Relaxed structures from a DFT study of H2O adsorbed on bare RuO2(110)

They can include metastable forms and reference structures, such as a clean host or a free molecule. Learned potentials proposed many of the starting structures, and made any amorphous part.

A slab (H2O73Ru36, net moment 10.1 μB), relaxed in r2SCAN+rVV10 with the first 36 atoms held:
111
Lattice="11.253 0 0 -4.1649 10.4539 0 0 0 26" pbc="T T F"
O 0 0 5
O 8.683 1.742 5
O 6.114 3.484 5
O 3.544 5.227 5
O 0.975 6.969 5
O -1.594 8.711 5
O 2.367 0.725 6.229
Ru 4.341 0.871 6.229
Ru 9.967 0.871 6.229
O 6.316 1.017 6.229
O -0.202 2.467 6.229
Ru 1.772 2.613 6.229
Ru 7.398 2.613 6.229
O 3.747 2.759 6.229
O 8.481 4.21 6.229
Ru -0.797 4.356 6.229
Ru 4.829 4.356 6.229
O 1.177 4.501 6.229
O 5.911 5.952 6.229
Ru 2.26 6.098 6.229
Ru 7.886 6.098 6.229
O -1.392 6.244 6.229
O 3.342 7.694 6.229
Ru -0.31 7.84 6.229
Ru 5.316 7.84 6.229
O 7.29 7.986 6.229
O 0.773 9.436 6.229
Ru -2.879 9.582 6.229
Ru 2.747 9.582 6.229
O 4.721 9.728 6.229
O 0 0 7.457
O 8.683 1.742 7.457
O 6.114 3.484 7.457
O 3.544 5.227 7.457
O 0.975 6.969 7.457
O -1.594 8.711 7.457
O 4.345 0.876 8.101
O 1.778 2.617 8.1
O -0.793 4.362 8.102
O 7.889 6.104 8.102
O 5.321 7.846 8.104
O 2.749 9.589 8.1
Ru 5.63 0.005 9.326
Ru 3.061 1.747 9.327
Ru 0.492 3.487 9.32
Ru 9.165 5.236 9.33
Ru 6.612 6.967 9.332
Ru 4.032 8.716 9.321
Ru 0.004 0.005 9.414
O 1.978 0.152 9.374
O 6.713 1.601 9.385
Ru 8.687 1.748 9.416
O -0.592 1.892 9.37
O 4.143 3.343 9.386
Ru 6.118 3.489 9.418
O 8.09 3.635 9.37
O 1.573 5.085 9.385
Ru 3.549 5.232 9.416
O 5.522 5.376 9.372
O -0.999 6.829 9.387
Ru 0.978 6.974 9.414
O 2.951 7.12 9.371
O 7.689 8.568 9.388
Ru -1.59 8.718 9.418
O 0.384 8.863 9.374
O 5.117 10.313 9.385
O -0.8 4.352 10.549
O 4.344 0.874 10.569
O 1.775 2.614 10.569
O 7.875 6.077 10.587
O 5.313 7.839 10.552
O 2.746 9.586 10.569
O 0.015 0.032 11.342
O 8.695 1.766 11.344
O 6.13 3.504 11.345
O 3.56 5.246 11.343
O 0.996 6.994 11.342
O -1.576 8.738 11.345
Ru 4.353 0.888 12.419
Ru 1.788 2.623 12.421
Ru -0.779 4.365 12.396
Ru 5.319 7.86 12.401
Ru 2.751 9.599 12.421
Ru 7.901 6.13 12.473
O -1.369 6.233 12.537
O 7.271 8.006 12.525
O 2.395 0.75 12.643
O 6.313 1.019 12.612
O -0.177 2.499 12.628
O 3.752 2.757 12.615
O 8.519 4.247 12.642
O 1.18 4.493 12.598
O 5.93 5.999 12.612
O 3.361 7.729 12.627
Ru -0.296 7.844 12.646
O 0.786 9.471 12.642
Ru -2.883 9.597 12.645
O 4.713 9.728 12.6
Ru 9.973 0.889 12.664
Ru 7.414 2.636 12.667
Ru 4.847 4.381 12.664
Ru 2.274 6.109 12.663
O 11.249 0.001 13.77
O 8.688 1.754 13.785
O 6.135 3.514 13.783
O 3.553 5.235 13.78
O 0.974 6.963 13.773
O -1.645 8.639 13.794
O 8.064 6.519 14.587
H -2.58 7.305 14.559
H 8.513 5.824 15.082

A slab (H2O73Ru36, net moment 10.1 μB), relaxed in r2SCAN+rVV10 with the first 36 atoms held:
111
Lattice="11.253 0 0 -4.1649 10.4539 0 0 0 26" pbc="T T F"
O 0 0 5
O 8.683 1.742 5
O 6.114 3.484 5
O 3.544 5.227 5
O 0.975 6.969 5
O -1.594 8.711 5
O 2.367 0.725 6.229
Ru 4.341 0.871 6.229
Ru 9.967 0.871 6.229
O 6.316 1.017 6.229
O -0.202 2.467 6.229
Ru 1.772 2.613 6.229
Ru 7.398 2.613 6.229
O 3.747 2.759 6.229
O 8.481 4.21 6.229
Ru -0.797 4.356 6.229
Ru 4.829 4.356 6.229
O 1.177 4.501 6.229
O 5.911 5.952 6.229
Ru 2.26 6.098 6.229
Ru 7.886 6.098 6.229
O -1.392 6.244 6.229
O 3.342 7.694 6.229
Ru -0.31 7.84 6.229
Ru 5.316 7.84 6.229
O 7.29 7.986 6.229
O 0.773 9.436 6.229
Ru -2.879 9.582 6.229
Ru 2.747 9.582 6.229
O 4.721 9.728 6.229
O 0 0 7.457
O 8.683 1.742 7.457
O 6.114 3.484 7.457
O 3.544 5.227 7.457
O 0.975 6.969 7.457
O -1.594 8.711 7.457
O 4.338 0.865 8.101
O 1.77 2.606 8.1
O -0.802 4.349 8.104
O 7.882 6.091 8.102
O 5.312 7.832 8.102
O 2.74 9.577 8.1
Ru 3.053 1.736 9.326
Ru 0.486 3.478 9.321
Ru 9.159 5.227 9.332
Ru 6.607 6.959 9.33
Ru 4.027 8.708 9.32
Ru 1.458 10.448 9.327
O 1.971 0.14 9.385
O 6.705 1.589 9.375
Ru 8.68 1.736 9.415
O -0.599 1.881 9.386
O 4.134 3.332 9.374
Ru 6.108 3.476 9.418
O 8.083 3.626 9.389
O 1.567 5.075 9.371
Ru 3.54 5.22 9.414
O 5.517 5.366 9.387
O -1.004 6.818 9.372
Ru 0.97 6.962 9.416
O 2.945 7.109 9.386
O 7.681 8.56 9.369
Ru -1.599 8.705 9.418
O 0.376 8.851 9.386
O 5.11 10.302 9.37
Ru 7.084 10.446 9.416
O 5.319 7.842 10.549
O 4.339 0.866 10.568
O 1.772 2.608 10.569
O -0.795 4.355 10.552
O 7.896 6.118 10.587
O 2.743 9.58 10.569
O 8.668 1.707 11.342
O 6.094 3.456 11.346
O 3.522 5.199 11.343
O 0.958 6.947 11.343
O -1.612 8.689 11.345
O 7.075 10.427 11.344
Ru 4.329 0.852 12.419
Ru 1.767 2.594 12.421
Ru -0.801 4.333 12.401
Ru 5.297 7.828 12.396
Ru 2.729 9.571 12.421
O 8.499 4.187 12.524
O 5.887 5.96 12.537
Ru 7.87 6.064 12.473
O 2.369 0.721 12.611
O 6.287 0.99 12.643
O -0.195 2.465 12.599
Ru 7.4 2.596 12.644
O 3.732 2.722 12.643
Ru 4.814 4.349 12.647
O 1.156 4.464 12.628
O -1.412 6.193 12.613
O 3.338 7.7 12.597
O 7.251 7.946 12.643
O 0.766 9.436 12.614
O 4.695 9.694 12.629
Ru 9.963 0.85 12.664
Ru 2.244 6.084 12.664
Ru -0.329 7.812 12.664
Ru -2.896 9.557 12.667
O 8.688 1.738 13.77
O 6.163 3.555 13.794
O 3.544 5.231 13.773
O 0.965 6.958 13.78
O -1.618 8.679 13.783
O 7.083 10.439 13.785
H 7.101 4.886 14.561
O 7.708 5.673 14.589
H 7.259 6.367 15.085

A slab (H2O73Ru36, net moment 10.1 μB), relaxed in r2SCAN+rVV10 with the first 36 atoms held:
111
Lattice="11.253 0 0 -4.1649 10.4539 0 0 0 26" pbc="T T F"
O 0 0 5
O 8.683 1.742 5
O 6.114 3.484 5
O 3.544 5.227 5
O 0.975 6.969 5
O -1.594 8.711 5
O 2.367 0.725 6.229
Ru 4.341 0.871 6.229
Ru 9.967 0.871 6.229
O 6.316 1.017 6.229
O -0.202 2.467 6.229
Ru 1.772 2.613 6.229
Ru 7.398 2.613 6.229
O 3.747 2.759 6.229
O 8.481 4.21 6.229
Ru -0.797 4.356 6.229
Ru 4.829 4.356 6.229
O 1.177 4.501 6.229
O 5.911 5.952 6.229
Ru 2.26 6.098 6.229
Ru 7.886 6.098 6.229
O -1.392 6.244 6.229
O 3.342 7.694 6.229
Ru -0.31 7.84 6.229
Ru 5.316 7.84 6.229
O 7.29 7.986 6.229
O 0.773 9.436 6.229
Ru -2.879 9.582 6.229
Ru 2.747 9.582 6.229
O 4.721 9.728 6.229
O 0 0 7.457
O 8.683 1.742 7.457
O 6.114 3.484 7.457
O 3.544 5.227 7.457
O 0.975 6.969 7.457
O -1.594 8.711 7.457
O 4.337 0.865 8.102
O 1.769 2.607 8.104
O -0.803 4.351 8.1
O 7.883 6.093 8.101
O 5.315 7.833 8.1
O 2.742 9.576 8.102
Ru 5.616 0.002 9.33
Ru 3.063 1.733 9.332
Ru 0.483 3.482 9.321
Ru 9.167 5.222 9.326
Ru 6.598 6.964 9.327
Ru 4.031 8.707 9.32
O 1.974 0.14 9.389
O 6.706 1.593 9.37
Ru 8.679 1.737 9.416
O -0.599 1.884 9.385
O 4.138 3.334 9.372
Ru 6.111 3.479 9.418
O 8.085 3.625 9.385
O 1.567 5.077 9.371
Ru 3.541 5.221 9.416
O 5.516 5.368 9.386
O -1.003 6.817 9.375
Ru 0.971 6.964 9.414
O 2.946 7.11 9.385
O 7.679 8.56 9.375
Ru -1.599 8.704 9.418
O 0.375 8.854 9.387
O 5.111 10.303 9.37
Ru 7.085 10.449 9.414
O 2.749 9.587 10.549
O 4.358 0.889 10.587
O 1.772 2.617 10.553
O -0.8 4.355 10.569
O 7.884 6.095 10.568
O 5.317 7.837 10.569
O 8.666 1.723 11.344
O 6.102 3.463 11.345
O 3.533 5.206 11.343
O 0.96 6.94 11.343
O -1.612 8.684 11.346
O 7.064 10.429 11.342
Ru 1.756 2.604 12.401
Ru -0.811 4.346 12.421
Ru 7.875 6.082 12.419
Ru 5.314 7.822 12.421
Ru 2.746 9.562 12.396
O 2.342 0.736 12.525
Ru 4.319 0.846 12.473
O 0.792 9.42 12.537
O 6.296 0.968 12.641
O -0.205 2.476 12.6
O 3.71 2.725 12.613
O 8.479 4.213 12.612
O 1.153 4.471 12.628
O 5.916 5.949 12.614
O -1.419 6.219 12.643
O 3.351 7.695 12.598
Ru -0.308 7.826 12.646
O 7.279 7.952 12.642
Ru -2.894 9.581 12.644
O 4.701 9.694 12.629
Ru 9.953 0.862 12.665
Ru 7.384 2.591 12.666
Ru 4.813 4.33 12.664
Ru 2.255 6.081 12.664
O -0.003 0.005 13.77
O 8.674 1.734 13.786
O 6.094 3.454 13.783
O 3.54 5.216 13.781
O 0.981 6.972 13.773
O -1.545 8.785 13.794
O 4.019 0.553 14.589
H -0.651 10.151 14.563
H 4.833 0.394 15.083

A slab (H2O73Ru36, net moment 9.1 μB), relaxed in r2SCAN+rVV10 with the first 36 atoms held:
111
Lattice="11.253 0 0 -4.1649 10.4539 0 0 0 26" pbc="T T F"
O 0 0 5
O 8.683 1.742 5
O 6.114 3.484 5
O 3.544 5.227 5
O 0.975 6.969 5
O -1.594 8.711 5
O 2.367 0.725 6.229
Ru 4.341 0.871 6.229
Ru 9.967 0.871 6.229
O 6.316 1.017 6.229
O -0.202 2.467 6.229
Ru 1.772 2.613 6.229
Ru 7.398 2.613 6.229
O 3.747 2.759 6.229
O 8.481 4.21 6.229
Ru -0.797 4.356 6.229
Ru 4.829 4.356 6.229
O 1.177 4.501 6.229
O 5.911 5.952 6.229
Ru 2.26 6.098 6.229
Ru 7.886 6.098 6.229
O -1.392 6.244 6.229
O 3.342 7.694 6.229
Ru -0.31 7.84 6.229
Ru 5.316 7.84 6.229
O 7.29 7.986 6.229
O 0.773 9.436 6.229
Ru -2.879 9.582 6.229
Ru 2.747 9.582 6.229
O 4.721 9.728 6.229
O 0 0 7.457
O 8.683 1.742 7.457
O 6.114 3.484 7.457
O 3.544 5.227 7.457
O 0.975 6.969 7.457
O -1.594 8.711 7.457
O 4.343 0.862 8.104
O 1.77 2.613 8.099
O -0.797 4.356 8.101
O 7.887 6.096 8.099
O 5.308 7.838 8.104
O 2.741 9.574 8.105
Ru 3.055 1.741 9.32
Ru 0.488 3.483 9.327
Ru -2.083 5.227 9.327
Ru 6.601 6.967 9.32
Ru 4.01 8.716 9.34
Ru 1.475 10.435 9.34
Ru 11.246 -0.001 9.41
O 1.969 0.146 9.381
O 6.71 1.588 9.369
Ru 8.682 1.74 9.411
O -0.597 1.889 9.374
O 4.141 3.334 9.373
Ru 6.116 3.478 9.411
O 8.09 3.629 9.375
O 1.57 5.077 9.384
Ru 3.545 5.222 9.412
O 5.521 5.367 9.381
O -1.004 6.822 9.384
Ru 0.971 6.963 9.431
O 2.946 7.112 9.393
O 7.679 8.565 9.372
Ru -1.599 8.71 9.412
O 0.378 8.853 9.393
O 5.106 10.306 9.369
O 4.341 0.871 10.551
O 1.774 2.615 10.571
O -0.796 4.357 10.564
O 7.887 6.1 10.571
O 5.317 7.84 10.551
O 2.753 9.592 10.614
O 11.229 0.003 11.334
O 8.683 1.741 11.336
O 6.126 3.464 11.335
O 3.555 5.187 11.347
O -1.636 8.706 11.347
O 0.963 6.952 11.353
Ru 4.339 0.858 12.394
Ru 1.772 2.608 12.425
Ru -0.805 4.344 12.415
Ru 7.881 6.096 12.425
Ru 5.305 7.833 12.394
O 3.357 7.66 12.548
O 0.735 9.438 12.547
O 2.374 0.741 12.608
O 6.288 0.999 12.609
O -0.194 2.486 12.619
O 3.744 2.721 12.623
O 8.495 4.224 12.619
O 1.162 4.49 12.628
O 5.924 5.964 12.608
Ru 2.298 6.063 12.59
O -1.397 6.225 12.628
Ru -0.357 7.863 12.59
O 7.256 7.969 12.623
Ru 2.736 9.566 12.593
O 4.715 9.695 12.609
Ru 9.954 0.863 12.664
Ru 7.397 2.597 12.664
Ru 4.855 4.327 12.68
Ru -2.916 9.596 12.68
O 11.236 0.02 13.803
O 8.68 1.737 13.786
O 6.139 3.476 13.803
O 3.586 5.173 13.759
O -1.66 8.731 13.759
O 1.017 7.032 13.903
O 2.667 9.466 14.482
H 0.693 6.553 14.673
H 2.14 8.688 14.723

A slab (H2O73Ru36, net moment 4.4 μB), relaxed in rev-vdW-DF2 with the first 36 atoms held:
111
Lattice="11.316 0 0 -4.1882 10.5124 0 0 0 26.1456" pbc="T T F"
O 0 0 5.028
O 8.732 1.752 5.028
O 6.148 3.503 5.028
O 3.564 5.256 5.028
O 0.981 7.008 5.028
O -1.603 8.76 5.028
O 2.38 0.729 6.264
Ru 4.365 0.876 6.264
Ru 10.023 0.876 6.264
O 6.351 1.023 6.264
O -0.203 2.481 6.264
Ru 1.782 2.628 6.264
Ru 7.439 2.628 6.264
O 3.768 2.775 6.264
O 8.528 4.234 6.264
Ru -0.802 4.38 6.264
Ru 4.856 4.38 6.264
O 1.184 4.526 6.264
O 5.944 5.985 6.264
Ru 2.273 6.132 6.264
Ru 7.93 6.132 6.264
O -1.4 6.279 6.264
O 3.361 7.737 6.264
Ru -0.312 7.884 6.264
Ru 5.346 7.884 6.264
O 7.331 8.031 6.264
O 0.777 9.489 6.264
Ru -2.895 9.636 6.264
Ru 2.762 9.636 6.264
O 4.747 9.783 6.264
O 0 0 7.499
O 8.732 1.752 7.499
O 6.148 3.503 7.499
O 3.564 5.256 7.499
O 0.981 7.008 7.499
O -1.603 8.76 7.499
O 4.371 0.883 8.158
O 1.789 2.635 8.157
O -0.797 4.385 8.159
O 7.934 6.138 8.158
O 5.349 7.89 8.161
O 2.767 9.645 8.158
Ru 5.663 0.006 9.375
O 1.985 0.147 9.42
O 6.757 1.619 9.439
Ru 3.078 1.758 9.375
O -0.597 1.895 9.421
O 4.172 3.372 9.44
Ru 0.496 3.506 9.37
O 8.131 3.647 9.421
O 1.585 5.124 9.441
Ru 9.216 5.263 9.375
O 5.548 5.399 9.422
O -0.999 6.873 9.436
Ru 6.648 7.006 9.377
O 2.962 7.155 9.422
O 7.735 8.624 9.436
Ru -1.6 8.766 9.446
Ru 4.055 8.766 9.371
O 0.382 8.906 9.421
O 5.154 10.377 9.44
Ru 0.006 0.004 9.462
Ru 8.738 1.758 9.455
Ru 6.152 3.509 9.461
Ru 3.567 5.263 9.455
Ru 0.982 7.015 9.463
O 4.373 0.885 10.601
O 1.787 2.628 10.607
O -0.804 4.379 10.584
O 7.917 6.109 10.619
O 5.345 7.884 10.588
O 2.761 9.641 10.608
O 0.014 0.043 11.397
O 8.755 1.781 11.39
O 6.169 3.532 11.394
O 3.582 5.287 11.389
O 1.013 7.037 11.398
O -1.583 8.792 11.374
Ru 4.389 0.908 12.473
Ru 1.808 2.649 12.489
Ru -0.776 4.409 12.455
Ru 7.955 6.177 12.528
O -1.382 6.286 12.544
Ru 5.365 7.917 12.459
O 7.331 8.055 12.536
Ru 2.774 9.666 12.49
O 6.36 1.03 12.623
O -0.164 2.535 12.647
O 3.775 2.784 12.625
O 1.186 4.526 12.608
O 5.974 6.051 12.639
O 3.396 7.792 12.648
O 4.746 9.785 12.611
O 2.426 0.763 12.652
Ru 10.042 0.904 12.699
Ru 7.474 2.659 12.705
O 8.581 4.287 12.663
Ru 4.875 4.425 12.702
Ru 2.291 6.16 12.699
Ru -0.325 7.93 12.691
O 0.793 9.542 12.652
Ru -2.85 9.642 12.691
O 0.022 0.007 13.748
O 8.744 1.759 13.819
O 6.175 3.543 13.776
O 3.564 5.265 13.812
O 0.974 7.026 13.753
O -1.683 8.646 13.929
O 8.127 6.597 14.64
H -2.564 7.407 14.597
H 8.58 5.903 15.153

A slab (H2O73Ru36, net moment 7.8 μB), relaxed in vdW-DF2 with the first 36 atoms held:
111
Lattice="11.6063 0 0 -4.2956 10.7821 0 0 0 26.8164" pbc="T T F"
O 0 0 5.157
O 8.956 1.797 5.157
O 6.306 3.593 5.157
O 3.655 5.391 5.157
O 1.006 7.188 5.157
O -1.644 8.985 5.157
O 2.441 0.748 6.425
Ru 4.477 0.898 6.425
Ru 10.28 0.898 6.425
O 6.514 1.049 6.425
O -0.208 2.545 6.425
Ru 1.828 2.695 6.425
Ru 7.63 2.695 6.425
O 3.865 2.846 6.425
O 8.747 4.342 6.425
Ru -0.822 4.493 6.425
Ru 4.981 4.493 6.425
O 1.214 4.642 6.425
O 6.097 6.139 6.425
Ru 2.331 6.29 6.425
Ru 8.134 6.29 6.425
O -1.436 6.44 6.425
O 3.447 7.936 6.425
Ru -0.32 8.086 6.425
Ru 5.483 8.086 6.425
O 7.519 8.237 6.425
O 0.797 9.732 6.425
Ru -2.969 9.883 6.425
Ru 2.833 9.883 6.425
O 4.869 10.034 6.425
O 0 0 7.691
O 8.956 1.797 7.691
O 6.306 3.593 7.691
O 3.655 5.391 7.691
O 1.006 7.188 7.691
O -1.644 8.985 7.691
O 4.48 0.901 8.368
O 1.832 2.698 8.367
O -0.82 4.497 8.369
O 8.136 6.293 8.37
O 5.487 8.09 8.37
O 2.834 9.888 8.367
Ru 5.805 0.003 9.621
Ru 3.155 1.799 9.621
Ru 0.506 3.594 9.614
Ru 9.452 5.398 9.623
Ru 6.818 7.184 9.625
Ru 4.158 8.988 9.615
Ru 0.002 0.003 9.7
O 2.036 0.149 9.67
O 6.925 1.654 9.678
Ru 8.958 1.801 9.701
O -0.615 1.946 9.666
O 4.275 3.451 9.678
Ru 6.308 3.597 9.702
O 8.34 3.743 9.667
O 1.624 5.247 9.677
Ru 3.658 5.394 9.701
O 5.691 5.538 9.668
O -1.029 7.045 9.68
Ru 1.008 7.191 9.701
O 3.04 7.337 9.666
O 7.932 8.84 9.68
Ru -1.642 8.989 9.702
O 0.391 9.134 9.67
O 5.279 10.639 9.677
O 4.48 0.901 10.888
O 1.83 2.695 10.889
O -0.825 4.489 10.87
O 8.125 6.272 10.906
O 5.48 8.085 10.873
O 2.832 9.886 10.889
O 0.008 0.025 11.678
O 8.965 1.814 11.681
O 6.319 3.61 11.681
O 3.666 5.405 11.68
O 1.023 7.204 11.679
O -1.632 9.004 11.684
Ru 4.487 0.911 12.805
Ru 1.842 2.704 12.81
Ru -0.808 4.503 12.783
Ru 5.488 8.103 12.786
Ru 2.837 9.898 12.81
Ru 8.146 6.318 12.856
O -1.422 6.423 12.915
O 7.498 8.248 12.902
O 2.471 0.775 12.989
Ru 10.286 0.914 13.033
O 6.506 1.04 12.973
O -0.181 2.583 12.98
Ru 7.643 2.714 13.041
O 3.862 2.834 12.973
O 8.787 4.381 12.996
Ru 4.997 4.514 13.036
O 1.207 4.629 12.956
O 6.116 6.189 12.969
Ru 2.342 6.301 13.033
O 3.471 7.975 12.98
Ru -0.311 8.094 13.028
O 0.812 9.769 12.99
Ru -2.967 9.894 13.024
O 4.858 10.023 12.958
O 0.002 0.004 14.142
O 1.003 7.189 14.149
O 8.958 1.806 14.161
O 6.327 3.622 14.163
O 3.66 5.395 14.152
O -1.694 8.911 14.196
O 8.281 6.691 15.075
H -2.706 7.462 15.119
H 8.677 5.971 15.595

A slab (H2O73Ru36, net moment 7.3 μB), relaxed in RPBE with the first 36 atoms held:
111
Lattice="11.4398 0 0 -4.234 10.6274 0 0 0 26.4316" pbc="T T F"
O 0 0 5.083
O 8.827 1.771 5.083
O 6.216 3.542 5.083
O 3.603 5.314 5.083
O 0.991 7.085 5.083
O -1.621 8.856 5.083
O 2.406 0.737 6.332
Ru 4.413 0.885 6.332
Ru 10.133 0.885 6.332
O 6.421 1.034 6.332
O -0.205 2.508 6.332
Ru 1.801 2.656 6.332
Ru 7.521 2.656 6.332
O 3.809 2.805 6.332
O 8.622 4.28 6.332
Ru -0.81 4.428 6.332
Ru 4.909 4.428 6.332
O 1.196 4.576 6.332
O 6.009 6.051 6.332
Ru 2.297 6.199 6.332
Ru 8.017 6.199 6.332
O -1.415 6.348 6.332
O 3.398 7.822 6.332
Ru -0.315 7.97 6.332
Ru 5.404 7.97 6.332
O 7.411 8.119 6.332
O 0.786 9.593 6.332
Ru -2.927 9.741 6.332
Ru 2.793 9.741 6.332
O 4.799 9.889 6.332
O 0 0 7.581
O 8.827 1.771 7.581
O 6.216 3.542 7.581
O 3.603 5.314 7.581
O 0.991 7.085 7.581
O -1.621 8.856 7.581
O 4.415 0.887 8.246
O 1.805 2.658 8.245
O -0.809 4.432 8.248
O 8.018 6.202 8.249
O 5.408 7.972 8.249
O 2.793 9.745 8.245
Ru 5.721 0.002 9.479
O 2.003 0.142 9.535
O 6.827 1.633 9.541
Ru 3.109 1.772 9.479
O -0.609 1.913 9.531
O 4.215 3.404 9.542
Ru 0.498 3.542 9.473
O 8.217 3.684 9.533
O 1.603 5.175 9.541
Ru 9.315 5.319 9.483
O 5.607 5.454 9.534
O -1.012 6.947 9.544
Ru 6.72 7.08 9.485
O 2.993 7.226 9.532
O 7.82 8.716 9.545
Ru 4.097 8.858 9.474
O 0.382 8.998 9.535
O 5.205 10.49 9.54
Ru 0.001 0.002 9.568
Ru 8.829 1.774 9.567
Ru 6.217 3.544 9.568
Ru 3.605 5.315 9.567
Ru 0.992 7.086 9.568
Ru -1.619 8.859 9.568
O 4.415 0.887 10.726
O 1.804 2.655 10.728
O -0.814 4.425 10.709
O 5.402 7.969 10.712
O 2.79 9.743 10.728
O 8.009 6.183 10.751
O 0.005 0.021 11.523
O 8.836 1.785 11.524
O 6.226 3.556 11.524
O 3.612 5.326 11.523
O 1.007 7.096 11.523
O -1.61 8.871 11.526
Ru 4.422 0.896 12.613
Ru 1.815 2.663 12.62
Ru -0.796 4.437 12.593
Ru 5.409 7.985 12.597
Ru 2.795 9.754 12.62
Ru 8.028 6.226 12.676
O -1.407 6.327 12.737
O 7.388 8.123 12.725
O 2.437 0.763 12.803
O 6.409 1.019 12.789
O -0.177 2.547 12.796
O 3.803 2.788 12.79
O 8.662 4.32 12.813
O 1.186 4.556 12.773
O 6.03 6.101 12.788
O 3.422 7.861 12.797
Ru -0.31 7.977 12.849
O 0.8 9.63 12.804
Ru -2.923 9.749 12.845
O 4.785 9.874 12.776
Ru 10.137 0.899 12.853
Ru 7.532 2.674 12.862
Ru 4.924 4.447 12.857
Ru 2.308 6.208 12.853
O 0.003 0.004 13.939
O 0.989 7.085 13.947
O 8.828 1.777 13.964
O 6.233 3.565 13.966
O 3.606 5.313 13.954
O -1.672 8.779 14.006
O 8.147 6.572 14.889
H -2.669 7.342 14.902
H 8.589 5.846 15.36
